Relaxed surfaces of NiFeSi2 (P21)

Miller indices refer to the conventional cell with roughly a = 4.4 Å, b = 4.4 Å, c = 4.4 Å, beta = 90.2°. A slab's termination, or an adsorbate's site, needn't be the most stable one. Unless it was free, the lattice is the bulk crystal's, which may come from another functional.

A (100) slab (6 Fe, 6 Ni and 12 Si atoms), relaxed in r2SCAN:
24
Lattice="4.4094 0 0 0 4.4325 0 0 0 26.0898" pbc="T T F"
Si 1.701 2.897 7.232
Ni 3.902 3.764 7.248
Si 3.941 1.524 7.809
Fe 1.698 0.667 7.998
Fe 2.711 2.858 9.327
Si 0.461 3.732 9.334
Si 2.62 0.685 10.129
Ni 0.464 1.579 10.196
Si 1.861 2.893 11.539
Ni 4.002 3.789 11.484
Fe 1.738 0.64 12.39
Si 4.004 1.499 12.368
Fe 2.775 2.857 13.7
Si 0.508 3.715 13.721
Si 2.651 0.676 14.551
Ni 0.51 1.572 14.606
Ni 4.049 3.795 15.893
Si 1.893 2.902 15.961
Fe 1.802 0.641 16.763
Si 4.052 1.515 16.756
Fe 2.815 2.883 18.091
Si 0.572 3.74 18.281
Ni 0.611 1.548 18.842
Si 2.812 0.681 18.858

A (010) slab (6 Fe, 6 Ni and 12 Si atoms), relaxed in r2SCAN with the first 8 atoms held:
24
Lattice="4.4041 0 0 -0.0345 4.4093 0 0 0 26.1464" pbc="T T F"
Ni 0.628 0.445 11.502
Si 2.841 3.958 11.575
Fe 2.841 1.692 12.428
Si 0.672 2.583 12.39
Ni 3.742 3.965 13.719
Si 1.529 0.451 13.791
Si 3.698 1.826 14.606
Fe 1.528 2.717 14.644
Ni 0.569 0.404 7.245
Si 2.733 3.971 7.173
Si 0.67 2.596 7.855
Fe 2.837 1.733 8.004
Ni 3.722 3.957 9.318
Si 1.524 0.464 9.353
Si 3.698 1.823 10.163
Fe 1.528 2.725 10.208
Ni 0.627 0.452 15.93
Si 2.827 3.968 16.032
Fe 2.851 1.703 16.831
Si 0.681 2.578 16.835
Ni 3.785 4.028 18.13
Si 1.588 0.487 18.405
Si 3.773 1.887 18.964
Fe 1.563 2.687 18.965

A (101) slab (8 Fe, 8 Ni and 16 Si atoms), relaxed in r2SCAN:
32
Lattice="4.4325 0 0 0 6.2076 0 0 0 26.207" pbc="T T F"
Si 1.559 0.573 7.095
Si 0.637 4.464 7.64
Fe 3.781 0.087 7.675
Ni 2.779 3.902 8.303
Ni 0.657 2.313 8.461
Si 2.943 1.746 9.058
Fe 1.592 6.1 9.305
Si 3.759 5.406 9.758
Si 1.532 3.879 10.193
Fe 3.8 3.193 10.715
Si 0.721 1.402 10.754
Ni 2.862 0.77 11.404
Ni 0.65 5.452 11.685
Si 2.936 4.824 12.301
Fe 1.58 3.013 12.363
Si 3.76 2.314 12.877
Si 1.544 0.809 13.33
Fe 3.796 0.11 13.844
Si 0.72 4.507 13.906
Ni 2.866 3.879 14.522
Ni 0.646 2.353 14.803
Si 2.938 1.72 15.453
Fe 1.584 6.137 15.492
Si 3.748 5.452 16.014
Si 1.542 3.924 16.449
Fe 3.808 3.23 16.902
Si 0.727 1.377 17.149
Ni 2.874 0.81 17.746
Ni 0.563 5.429 17.904
Fe 1.565 3.035 18.532
Si 2.853 4.867 18.567
Si 3.776 2.549 19.112

A (001) slab (6 Fe, 6 Ni and 12 Si atoms), relaxed in r2SCAN with the first 8 atoms held:
24
Lattice="4.4041 0 0 0 4.4325 0 0 0 26.1266" pbc="T T F"
Fe 1.597 3.784 11.479
Si 0.741 1.53 11.613
Si 3.767 3.746 12.37
Fe 2.91 1.568 12.504
Si 1.598 2.931 13.745
Ni 0.697 0.642 13.752
Si 2.945 0.715 14.647
Ni 3.846 2.859 14.641
Si 0.733 1.681 7.224
Fe 1.507 3.876 7.261
Si 3.715 3.721 7.795
Fe 2.882 1.545 8.103
Si 1.587 2.963 9.322
Ni 0.634 0.67 9.371
Si 2.909 0.716 10.226
Ni 3.837 2.86 10.223
Fe 1.643 3.787 15.897
Si 0.779 1.537 16.051
Si 3.803 3.738 16.782
Fe 2.94 1.524 16.884
Ni 0.829 0.567 18.167
Si 1.719 2.857 18.33
Ni 3.941 2.794 18.908
Si 3.075 0.551 19.013
